Relaxed structures from a DFT study of C on B's site next to a vacancy of B in BN (F-43m)

They can include metastable forms, forms that only their symmetry keeps from distorting, and reference structures, such as a clean host or a free molecule. Many lattices were held, and may come from another functional. Learned potentials proposed many of the starting structures, and made any amorphous part.

A supercell with the defect (106 B, 1 C and 108 N atoms, charge -2), relaxed in r2SCAN:
215
Lattice="0 10.8294 0 -10.8294 0 0 0 0 10.8294" pbc="T T T"
B -5.417 1.803 0.001
B -1.813 1.81 0.009
B -3.608 3.613 0.003
B 0 3.615 0.002
B -5.412 5.417 0.001
B -1.793 5.429 0.013
B -10.791 7.248 0.038
B -7.225 7.217 0
B -3.592 7.234 0.01
B -5.415 9.024 0.003
B -1.765 9.054 0.01
B -7.232 10.816 0.013
C -0.044 10.8 0.029
B -9.058 8.98 0.06
N -9.855 8.043 0.83
N -0.932 10.041 0.788
N -9.971 0.87 0.874
N -6.319 0.901 0.902
N -2.723 0.923 0.897
N -8.133 2.696 0.899
N -4.516 2.71 0.901
N -0.906 2.709 0.9
N -9.926 4.508 0.899
N -6.314 4.504 0.9
N -2.708 4.512 0.903
N -8.1 6.293 0.896
N -4.509 6.319 0.902
N -0.896 6.317 0.907
N -6.315 8.121 0.901
N -2.691 8.141 0.903
N -8.126 9.919 0.91
N -4.512 9.93 0.899
B -7.222 1.801 1.81
B -3.611 1.806 1.801
B -0.019 1.794 1.809
B -9.03 3.609 1.802
B -5.416 3.609 1.805
B -1.806 3.615 1.808
B -7.221 5.415 1.797
B -3.61 5.417 1.813
B 0 5.431 1.806
B -5.413 7.223 1.805
B -9.062 7.252 1.775
B -1.763 7.256 1.841
B -7.233 9.02 1.809
B -3.589 9.027 1.802
B -9.058 10.769 1.849
B -5.415 10.826 1.805
B -1.765 10.819 1.775
N -8.109 0.923 2.704
N -4.511 0.903 2.705
N -0.899 0.904 2.702
N -9.928 2.699 2.699
N -6.315 2.71 2.706
N -2.71 2.708 2.707
N -8.123 4.509 2.704
N -4.519 4.506 2.708
N -0.905 4.509 2.709
N -9.932 6.316 2.703
N -6.317 6.316 2.706
N -2.73 6.295 2.712
N -8.123 8.126 2.703
N -4.51 8.123 2.706
N -6.315 9.928 2.708
N -2.691 9.926 2.688
N -0.975 8.048 2.781
N -9.855 9.999 2.786
B -7.225 0 3.612
B -9.023 1.799 3.612
B -5.413 1.803 3.608
B -1.797 1.795 3.603
B -7.222 3.612 3.607
B -3.61 3.609 3.61
B -0.003 3.609 3.606
B -9.037 5.428 3.597
B -5.418 5.417 3.608
B -1.809 5.419 3.614
B -7.234 7.231 3.598
B -3.605 7.217 3.612
B -0.034 7.256 3.573
B -5.413 9.024 3.606
B -1.763 8.988 3.573
B -9.062 9.054 3.576
B -10.791 10.791 3.581
B -3.592 10.819 3.595
N -9.921 0.926 4.535
N -6.312 0.907 4.515
N -2.704 0.899 4.508
N -8.119 2.712 4.514
N -4.512 2.705 4.513
N -0.903 2.706 4.513
N -9.928 4.509 4.511
N -6.319 4.512 4.512
N -2.713 4.504 4.518
N -8.126 6.32 4.509
N -4.52 6.312 4.517
N -0.91 6.293 4.536
N -9.932 8.126 4.513
N -6.317 8.123 4.513
N -2.73 8.117 4.534
N -8.1 9.933 4.536
N -4.509 9.927 4.51
N -0.896 9.922 4.512
B -9.02 0.003 5.411
B -10.821 1.805 5.413
B -7.219 1.806 5.413
B -3.606 1.8 5.41
B -9.025 3.613 5.411
B -5.415 3.61 5.413
B -1.805 3.608 5.414
B -7.225 5.42 5.409
B -3.612 5.414 5.415
B -0.009 5.415 5.414
B -9.037 7.232 5.401
B -5.418 7.221 5.413
B -1.809 7.215 5.41
B -7.221 9.033 5.414
B -3.61 9.016 5.412
B 0 9.023 5.398
B -5.412 10.828 5.412
B -1.793 10.816 5.4
N -8.117 0.908 6.324
N -4.51 0.903 6.318
N -0.902 0.903 6.318
N -9.926 2.713 6.322
N -6.315 2.708 6.318
N -2.707 2.704 6.318
N -8.122 4.513 6.316
N -4.514 4.51 6.32
N -0.904 4.504 6.325
N -9.928 6.318 6.32
N -6.319 6.317 6.317
N -2.713 6.311 6.325
N -8.123 8.125 6.321
N -4.519 8.121 6.323
N -0.905 8.12 6.32
N -9.926 9.93 6.321
N -6.314 9.929 6.325
N -2.708 9.926 6.317
B -7.222 0.002 7.223
B -9.021 1.808 7.217
B -5.414 1.804 7.219
B -1.802 1.802 7.216
B -10.827 3.61 7.219
B -7.219 3.612 7.217
B -3.609 3.609 7.22
B -9.025 5.418 7.216
B -5.415 5.416 7.219
B -1.805 5.415 7.221
B -7.222 7.222 7.217
B -3.61 7.219 7.22
B -0.003 7.223 7.22
B -9.03 9.027 7.22
B -5.416 9.024 7.22
B -1.806 9.021 7.214
B -3.608 10.826 7.216
B 0 10.827 7.214
N -9.926 0.906 8.121
N -6.318 0.903 8.124
N -2.705 0.906 8.123
N -8.12 2.707 8.122
N -4.512 2.707 8.122
N -0.902 2.706 8.123
N -9.926 4.507 8.116
N -6.315 4.511 8.121
N -2.707 4.511 8.125
N -8.119 6.315 8.117
N -4.512 6.316 8.124
N -0.903 6.316 8.123
N -9.928 8.131 8.13
N -6.315 8.123 8.119
N -2.71 8.122 8.121
N -8.133 9.93 8.133
N -4.516 9.928 8.119
N -0.906 9.929 8.12
B -9.035 0.009 9.034
B -10.821 1.812 9.017
B -7.22 1.804 9.025
B -3.61 1.804 9.025
B -9.021 3.612 9.021
B -5.414 3.61 9.025
B -1.802 3.613 9.027
B -10.821 5.416 9.024
B -7.219 5.416 9.023
B -3.606 5.419 9.029
B -9.023 7.218 9.03
B -5.413 7.221 9.026
B -1.798 7.226 9.034
B -7.222 9.019 9.028
B -3.611 9.028 9.023
B -0.019 9.02 9.035
B -5.417 10.828 9.026
B -1.813 10.82 9.019
N -8.128 0.9 9.929
N -4.517 0.906 9.923
N -0.883 0.909 9.92
N -9.926 2.708 9.923
N -6.318 2.705 9.926
N -2.705 2.707 9.923
N -8.117 4.505 9.921
N -4.51 4.511 9.926
N -0.902 4.511 9.926
N -9.921 6.294 9.904
N -6.312 6.314 9.922
N -2.704 6.321 9.93
N -8.109 8.125 9.906
N -4.511 8.124 9.926
N -0.899 8.127 9.925
N -6.319 9.928 9.928
N -2.723 9.932 9.906
N -9.971 9.955 9.959
B -3.609 0.003 10.827
B -9.035 1.795 10.821
B -7.222 3.606 10.827
B -9.02 5.418 10.826
